Relaxed crystal structures

Li18Ta17ReO36 (Cm), relaxed in r2SCAN:
{"group": "Cm", "cell": {"a": 15.063, "b": 8.651, "c": 10.501, "beta": 90.52}, "sites": [["Li", "2a", 0, 0, 0], ["Li", "2a", 0.0007, 0, 0.4989], ["Li", "2a", 0.3256, 0, 0.0062], ["Li", "2a", 0.3344, 0, 0.4998], ["Li", "2a", 0.6656, 0, 0.9965], ["Li", "2a", 0.667, 0, 0.4976], ["Li", "4b", 0.0005, 0.3301, 0.4973], ["Li", "4b", 0.1657, 0.1681, 0.0001], ["Li", "4b", 0.1675, 0.1652, 0.4962], ["Li", "4b", 0.333, 0.3326, 0.9996], ["Li", "4b", 0.3352, 0.3326, 0.4999], ["Li", "4b", 0.4942, 0.1535, 0.9939], ["Ta", "2a", 0.1103, 0, 0.2489], ["Ta", "2a", 0.2236, 0, 0.7491], ["Ta", "2a", 0.4436, 0, 0.2496], ["Ta", "2a", 0.7771, 0, 0.2491], ["Ta", "2a", 0.8915, 0, 0.7499], ["Ta", "4b", 0.058, 0.1687, 0.748], ["Ta", "4b", 0.1103, 0.3334, 0.2486], ["Ta", "4b", 0.2246, 0.3318, 0.7457], ["Ta", "4b", 0.277, 0.167, 0.2501], ["Ta", "4b", 0.3914, 0.16, 0.7553], ["Ta", "4b", 0.4438, 0.3335, 0.2492], ["Re", "2a", 0.5666, 0, 0.7316], ["O", "2a", 0.1109, 0, 0.6237], ["O", "2a", 0.1127, 0, 0.8739], ["O", "2a", 0.2206, 0, 0.1224], ["O", "2a", 0.222, 0, 0.3772], ["O", "2a", 0.4201, 0, 0.8983], ["O", "2a", 0.4476, 0, 0.6243], ["O", "2a", 0.5539, 0, 0.1213], ["O", "2a", 0.5556, 0, 0.3762], ["O", "2a", 0.7794, 0, 0.8736], ["O", "2a", 0.7806, 0, 0.6207], ["O", "2a", 0.8874, 0, 0.1219], ["O", "2a", 0.8892, 0, 0.3767], ["O", "4b", 0.0544, 0.1667, 0.1219], ["O", "4b", 0.0555, 0.1662, 0.3758], ["O", "4b", 0.1142, 0.3192, 0.6144], ["O", "4b", 0.1137, 0.3377, 0.8687], ["O", "4b", 0.2208, 0.3332, 0.1217], ["O", "4b", 0.2222, 0.3336, 0.3762], ["O", "4b", 0.2757, 0.1707, 0.8752], ["O", "4b", 0.2808, 0.1647, 0.6235], ["O", "4b", 0.3868, 0.1678, 0.1246], ["O", "4b", 0.3891, 0.1669, 0.3772], ["O", "4b", 0.4463, 0.3305, 0.6248], ["O", "4b", 0.4479, 0.3314, 0.8772]]}

Li18Ta17ReO36 (Amm2), relaxed in r2SCAN:
{"group": "Amm2", "cell": {"a": 10.487, "b": 8.656, "c": 15.064}, "sites": [["Li", "4c", 0.2477, 0, 0], ["Li", "4c", 0.2494, 0, 0.3322], ["Li", "4c", 0.2529, 0, 0.6672], ["Li", "8f", 0.2495, 0.1662, 0.4992], ["Li", "8f", 0.2492, 0.1681, 0.1653], ["Li", "8f", 0.2506, 0.1668, 0.8307], ["Ta", "2a", 0, 0, 0.2213], ["Ta", "2a", 0, 0, 0.5546], ["Ta", "2a", 0, 0, 0.888], ["Ta", "2b", 0.5, 0, 0.1107], ["Ta", "2b", 0.5, 0, 0.4426], ["Ta", "4d", 0, 0.1668, 0.0546], ["Ta", "4d", 0, 0.1667, 0.388], ["Ta", "4d", 0, 0.1666, 0.7213], ["Ta", "4e", 0.5, 0.1649, 0.611], ["Ta", "4e", 0.5, 0.1651, 0.9456], ["Ta", "4e", 0.5, 0.1688, 0.2754], ["Re", "2b", 0.5, 0, 0.7908], ["O", "4c", 0.1274, 0, 0.1102], ["O", "4c", 0.1274, 0, 0.4434], ["O", "4c", 0.1273, 0, 0.7769], ["O", "4c", 0.3684, 0, 0.8933], ["O", "4c", 0.3726, 0, 0.5531], ["O", "4c", 0.3749, 0, 0.2216], ["O", "8f", 0.1272, 0.1665, 0.2769], ["O", "8f", 0.127, 0.1666, 0.6101], ["O", "8f", 0.127, 0.1669, 0.9436], ["O", "8f", 0.3704, 0.1722, 0.718], ["O", "8f", 0.3733, 0.167, 0.0546], ["O", "8f", 0.3738, 0.1682, 0.3867]]}

Li17IrTa18O36 (P-3m1), relaxed in r2SCAN:
{"group": "P-3m1", "cell": {"a": 8.701, "c": 10.633}, "sites": [["Li", "1a", 0, 0, 0], ["Li", "2d", "1/3", "2/3", 0.002], ["Li", "2d", "1/3", "2/3", 0.5021], ["Li", "6g", 0.3337, 0, 0], ["Li", "6h", 0.3357, 0, 0.5], ["Ir", "1b", 0, 0, 0.5], ["Ta", "6i", 0.1116, 0.8884, 0.2463], ["Ta", "6i", 0.2233, 0.7767, 0.7554], ["Ta", "6i", 0.4444, 0.5556, 0.2477], ["O", "6i", 0.1111, 0.8889, 0.8791], ["O", "6i", 0.1172, 0.8828, 0.6326], ["O", "6i", 0.2214, 0.7786, 0.3743], ["O", "6i", 0.2224, 0.7776, 0.1219], ["O", "6i", 0.4439, 0.5561, 0.6278], ["O", "6i", 0.4449, 0.5551, 0.88]]}

Li18PdTa17O36 (P3m1), relaxed in r2SCAN:
{"group": "P3m1", "cell": {"a": 8.702, "c": 10.498}, "sites": [["Li", "3d", 0.1053, 0.8947, 0], ["Li", "3d", 0.1137, 0.8863, 0.4933], ["Li", "3d", 0.4445, 0.5555, 0.4902], ["Li", "3d", 0.445, 0.555, 0.9885], ["Li", "3d", 0.776, 0.224, 0.4944], ["Li", "3d", 0.778, 0.222, 0.9866], ["Pd", "1a", 0, 0, 0.291], ["Ta", "1b", "1/3", "2/3", 0.2395], ["Ta", "1c", "2/3", "1/3", 0.2385], ["Ta", "3d", 0.2222, 0.7778, 0.7407], ["Ta", "3d", 0.5554, 0.4446, 0.7401], ["Ta", "3d", 0.8889, 0.1111, 0.7407], ["Ta", "6e", 0.3356, 0.0065, 0.2386], ["O", "1a", 0, 0, 0.613], ["O", "1a", 0, 0, 0.8682], ["O", "1b", "1/3", "2/3", 0.613], ["O", "1b", "1/3", "2/3", 0.8682], ["O", "1c", "2/3", "1/3", 0.6122], ["O", "1c", "2/3", "1/3", 0.8669], ["O", "3d", 0.2198, 0.7802, 0.1149], ["O", "3d", 0.2203, 0.7797, 0.3644], ["O", "3d", 0.555, 0.445, 0.1144], ["O", "3d", 0.5551, 0.4449, 0.3628], ["O", "3d", 0.8711, 0.1289, 0.3732], ["O", "3d", 0.8748, 0.1252, 0.1067], ["O", "6e", 0, 0.3341, 0.8664], ["O", "6e", 0.0006, 0.3341, 0.6136]]}

Li18AgTa17O36 (Amm2), relaxed in r2SCAN:
{"group": "Amm2", "cell": {"a": 10.475, "b": 8.737, "c": 15.071}, "sites": [["Li", "4c", 0.2474, 0, 0], ["Li", "4c", 0.2512, 0, 0.3341], ["Li", "4c", 0.2527, 0, 0.6682], ["Li", "8f", 0.2456, 0.1624, 0.8349], ["Li", "8f", 0.2518, 0.1675, 0.1681], ["Li", "8f", 0.2533, 0.1655, 0.5008], ["Ag", "2a", 0, 0, 0.8945], ["Ta", "2a", 0, 0, 0.2215], ["Ta", "2a", 0, 0, 0.5567], ["Ta", "2b", 0.5, 0, 0.1124], ["Ta", "2b", 0.5, 0, 0.4456], ["Ta", "2b", 0.5, 0, 0.7791], ["Ta", "4d", 0, 0.1633, 0.7229], ["Ta", "4d", 0, 0.1641, 0.3913], ["Ta", "4d", 0, 0.1766, 0.0557], ["Ta", "4e", 0.5, 0.1668, 0.2791], ["Ta", "4e", 0.5, 0.1669, 0.6125], ["Ta", "4e", 0.5, 0.1667, 0.9457], ["O", "4c", 0.1234, 0, 0.1076], ["O", "4c", 0.1262, 0, 0.4447], ["O", "4c", 0.1328, 0, 0.7663], ["O", "4c", 0.3725, 0, 0.2234], ["O", "4c", 0.3722, 0, 0.8903], ["O", "4c", 0.3727, 0, 0.5569], ["O", "8f", 0.125, 0.1662, 0.6128], ["O", "8f", 0.1257, 0.1667, 0.2784], ["O", "8f", 0.1313, 0.187, 0.9533], ["O", "8f", 0.3735, 0.1663, 0.39], ["O", "8f", 0.3734, 0.1667, 0.0572], ["O", "8f", 0.3734, 0.1671, 0.7234]]}

Li18AuTa17O36 (P3m1), relaxed in r2SCAN:
{"group": "P3m1", "cell": {"a": 8.713, "c": 10.537}, "sites": [["Li", "3d", 0.105, 0.895, 0], ["Li", "3d", 0.1158, 0.8842, 0.4955], ["Li", "3d", 0.4447, 0.5553, 0.4893], ["Li", "3d", 0.4453, 0.5547, 0.9881], ["Li", "3d", 0.7745, 0.2255, 0.4969], ["Li", "3d", 0.7771, 0.2229, 0.9847], ["Au", "1a", 0, 0, 0.296], ["Ta", "1b", "1/3", "2/3", 0.2387], ["Ta", "1c", "2/3", "1/3", 0.2377], ["Ta", "3d", 0.2223, 0.7777, 0.7407], ["Ta", "3d", 0.5552, 0.4448, 0.7399], ["Ta", "3d", 0.8889, 0.1111, 0.7406], ["Ta", "6e", 0.3358, 0.0076, 0.2376], ["O", "1a", 0, 0, 0.6134], ["O", "1a", 0, 0, 0.8675], ["O", "1b", "1/3", "2/3", 0.6131], ["O", "1b", "1/3", "2/3", 0.8678], ["O", "1c", "2/3", "1/3", 0.6122], ["O", "1c", "2/3", "1/3", 0.8662], ["O", "3d", 0.2195, 0.7805, 0.1149], ["O", "3d", 0.2204, 0.7796, 0.3628], ["O", "3d", 0.555, 0.445, 0.1149], ["O", "3d", 0.5548, 0.4452, 0.3604], ["O", "3d", 0.8656, 0.1344, 0.3769], ["O", "3d", 0.871, 0.129, 0.1027], ["O", "6e", 0.0001, 0.3345, 0.8655], ["O", "6e", 0.0009, 0.3345, 0.614]]}

Li18Ta17TcO36 (P3m1), relaxed in r2SCAN:
{"group": "P3m1", "cell": {"a": 8.682, "c": 10.482}, "sites": [["Li", "3d", 0.1111, 0.8889, 0], ["Li", "3d", 0.1114, 0.8886, 0.4988], ["Li", "3d", 0.4441, 0.5559, 0.0016], ["Li", "3d", 0.4447, 0.5553, 0.498], ["Li", "3d", 0.7746, 0.2254, 0.5052], ["Li", "3d", 0.7787, 0.2213, 0.0009], ["Ta", "1a", 0, 0, 0.7495], ["Ta", "1b", "1/3", "2/3", 0.7495], ["Ta", "3d", 0.2221, 0.7779, 0.2496], ["Ta", "3d", 0.5556, 0.4444, 0.25], ["Ta", "3d", 0.8889, 0.1111, 0.25], ["Ta", "6e", 0.0008, 0.3371, 0.7491], ["Tc", "1c", "2/3", "1/3", 0.7678], ["O", "1a", 0, 0, 0.1223], ["O", "1a", 0, 0, 0.3775], ["O", "1b", "1/3", "2/3", 0.1219], ["O", "1b", "1/3", "2/3", 0.377], ["O", "1c", "2/3", "1/3", 0.1222], ["O", "1c", "2/3", "1/3", 0.3776], ["O", "3d", 0.2219, 0.7781, 0.6241], ["O", "3d", 0.2218, 0.7782, 0.8748], ["O", "3d", 0.5461, 0.4539, 0.6187], ["O", "3d", 0.5471, 0.4529, 0.8806], ["O", "3d", 0.8875, 0.1125, 0.6237], ["O", "3d", 0.8877, 0.1123, 0.8753], ["O", "6e", 0, 0.333, 0.1227], ["O", "6e", 0.0004, 0.3333, 0.3765]]}

Li18Ta17TcO36 (Cm), no spin, relaxed in r2SCAN:
{"group": "Cm", "cell": {"a": 15.061, "b": 8.659, "c": 10.486, "beta": 90.44}, "sites": [["Li", "2a", 0, 0, 0], ["Li", "2a", 0.0007, 0, 0.4982], ["Li", "2a", 0.3277, 0, 0.0049], ["Li", "2a", 0.3347, 0, 0.4998], ["Li", "2a", 0.6649, 0, 0.9952], ["Li", "2a", 0.6669, 0, 0.4986], ["Li", "4b", 0.0009, 0.3317, 0.4988], ["Li", "4b", 0.1656, 0.1686, -0.0001], ["Li", "4b", 0.1676, 0.1658, 0.496], ["Li", "4b", 0.333, 0.3329, 0.9999], ["Li", "4b", 0.3349, 0.3327, 0.4994], ["Li", "4b", 0.4961, 0.1552, 0.9934], ["Ta", "2a", 0.1106, 0, 0.2487], ["Ta", "2a", 0.2233, 0, 0.7491], ["Ta", "2a", 0.4439, 0, 0.2494], ["Ta", "2a", 0.7773, 0, 0.2489], ["Ta", "2a", 0.891, 0, 0.7497], ["Ta", "4b", 0.0582, 0.1684, 0.7479], ["Ta", "4b", 0.1106, 0.3334, 0.2486], ["Ta", "4b", 0.2236, 0.3316, 0.7465], ["Ta", "4b", 0.2773, 0.167, 0.2497], ["Ta", "4b", 0.3904, 0.1604, 0.7542], ["Ta", "4b", 0.4441, 0.3334, 0.249], ["Tc", "2a", 0.5684, 0, 0.7319], ["O", "2a", 0.1108, 0, 0.6236], ["O", "2a", 0.1122, 0, 0.8736], ["O", "2a", 0.2211, 0, 0.122], ["O", "2a", 0.2222, 0, 0.377], ["O", "2a", 0.4231, 0, 0.8939], ["O", "2a", 0.4437, 0, 0.6261], ["O", "2a", 0.5543, 0, 0.1211], ["O", "2a", 0.5557, 0, 0.3764], ["O", "2a", 0.7788, 0, 0.8741], ["O", "2a", 0.7799, 0, 0.6213], ["O", "2a", 0.8878, 0, 0.1215], ["O", "2a", 0.8893, 0, 0.3767], ["O", "4b", 0.0547, 0.1666, 0.1217], ["O", "4b", 0.0556, 0.1662, 0.3757], ["O", "4b", 0.1149, 0.3185, 0.6146], ["O", "4b", 0.1133, 0.3324, 0.8707], ["O", "4b", 0.2212, 0.3333, 0.1216], ["O", "4b", 0.2224, 0.3335, 0.376], ["O", "4b", 0.2761, 0.17, 0.8751], ["O", "4b", 0.2802, 0.1653, 0.6237], ["O", "4b", 0.3873, 0.1676, 0.1238], ["O", "4b", 0.3892, 0.1669, 0.377], ["O", "4b", 0.4461, 0.3299, 0.6246], ["O", "4b", 0.4474, 0.3309, 0.8764]]}

Li17RhTa18O36 (P-3m1), relaxed in r2SCAN:
{"group": "P-3m1", "cell": {"a": 8.697, "c": 10.612}, "sites": [["Li", "1a", 0, 0, 0], ["Li", "2d", "1/3", "2/3", 0.0016], ["Li", "2d", "1/3", "2/3", 0.5018], ["Li", "6g", 0.3337, 0, 0], ["Li", "6h", 0.336, 0, 0.5], ["Rh", "1b", 0, 0, 0.5], ["Ta", "6i", 0.1116, 0.8884, 0.2467], ["Ta", "6i", 0.2231, 0.7769, 0.7546], ["Ta", "6i", 0.4444, 0.5556, 0.2481], ["O", "6i", 0.1112, 0.8888, 0.8789], ["O", "6i", 0.1165, 0.8835, 0.6315], ["O", "6i", 0.2224, 0.7776, 0.122], ["O", "6i", 0.2215, 0.7785, 0.3747], ["O", "6i", 0.4441, 0.5559, 0.627], ["O", "6i", 0.4448, 0.5552, 0.8795]]}

Li17RhTa18O36 (P-3m1), relaxed in HSEsol:
{"group": "P-3m1", "cell": {"a": 8.633, "c": 10.507}, "sites": [["Li", "1a", 0, 0, 0], ["Li", "2d", "1/3", "2/3", 0.0017], ["Li", "2d", "1/3", "2/3", 0.5018], ["Li", "6g", 0.3337, 0, 0], ["Li", "6h", 0.3357, 0, 0.5], ["Rh", "1b", 0, 0, 0.5], ["Ta", "6i", 0.1115, 0.8885, 0.2466], ["Ta", "6i", 0.2231, 0.7769, 0.7547], ["Ta", "6i", 0.4444, 0.5556, 0.248], ["O", "6i", 0.1112, 0.8888, 0.8786], ["O", "6i", 0.1163, 0.8837, 0.6318], ["O", "6i", 0.2224, 0.7776, 0.1224], ["O", "6i", 0.2215, 0.7785, 0.3742], ["O", "6i", 0.444, 0.556, 0.6275], ["O", "6i", 0.4449, 0.5551, 0.8792]]}

Li18PtTa17O36 (P3m1), relaxed in r2SCAN:
{"group": "P3m1", "cell": {"a": 8.701, "c": 10.517}, "sites": [["Li", "3d", 0.1052, 0.8948, 0], ["Li", "3d", 0.1143, 0.8857, 0.4941], ["Li", "3d", 0.4444, 0.5556, 0.489], ["Li", "3d", 0.4452, 0.5548, 0.9883], ["Li", "3d", 0.7752, 0.2248, 0.4951], ["Li", "3d", 0.7772, 0.2228, 0.9856], ["Pt", "1a", 0, 0, 0.2945], ["Ta", "1b", "1/3", "2/3", 0.2388], ["Ta", "1c", "2/3", "1/3", 0.2379], ["Ta", "3d", 0.2223, 0.7777, 0.7404], ["Ta", "3d", 0.5553, 0.4447, 0.7396], ["Ta", "3d", 0.8889, 0.1111, 0.7406], ["Ta", "6e", 0.3349, 0.0066, 0.2378], ["O", "1a", 0, 0, 0.6137], ["O", "1a", 0, 0, 0.8679], ["O", "1b", "1/3", "2/3", 0.6128], ["O", "1b", "1/3", "2/3", 0.8675], ["O", "1c", "2/3", "1/3", 0.6118], ["O", "1c", "2/3", "1/3", 0.8663], ["O", "3d", 0.2198, 0.7802, 0.1143], ["O", "3d", 0.2207, 0.7793, 0.3636], ["O", "3d", 0.5549, 0.4451, 0.1144], ["O", "3d", 0.5549, 0.4451, 0.3616], ["O", "3d", 0.8692, 0.1308, 0.3741], ["O", "3d", 0.8728, 0.1272, 0.1044], ["O", "6e", 0.0001, 0.3344, 0.8657], ["O", "6e", 0.0007, 0.334, 0.6134]]}
